Relaxed crystal structures

CoNi4 (R-3m), relaxed in r2SCAN:
{"group": "R-3m", "cell": {"a": 2.456, "c": 30.306}, "sites": [["Co", "3a", 0, 0, 0], ["Ni", "6c", 0, 0, 0.1998], ["Ni", "6c", 0, 0, 0.4]]}

CoNi3Be4 (Cmmm), relaxed in r2SCAN:
{"group": "Cmmm", "cell": {"a": 7.284, "b": 5.172, "c": 3.646}, "sites": [["Co", "2a", 0, 0, 0], ["Ni", "2b", 0.5, 0, 0], ["Ni", "4h", 0.2523, 0, 0.5], ["Be", "4e", 0.25, 0.25, 0], ["Be", "4j", 0, 0.2436, 0.5]]}

CoNi3Be4 (R3), relaxed in r2SCAN:
{"group": "R3", "cell": {"a": 5.9, "c": 7.182}, "sites": [["Co", "3a", 0, 0, 0.15], ["Ni", "9b", 0.0688, 0.6389, 0.2846], ["Be", "3a", 0, 0, 0.8487], ["Be", "9b", 0.2717, 0.038, 0.3846]]}

CoNi3Be4 (I4/mmm), relaxed in r2SCAN:
{"group": "I4/mmm", "cell": {"a": 3.649, "c": 10.322}, "sites": [["Co", "2a", 0, 0, 0], ["Ni", "2b", 0, 0, 0.5], ["Ni", "4e", 0, 0, 0.2497], ["Be", "8g", 0, 0.5, 0.1223]]}
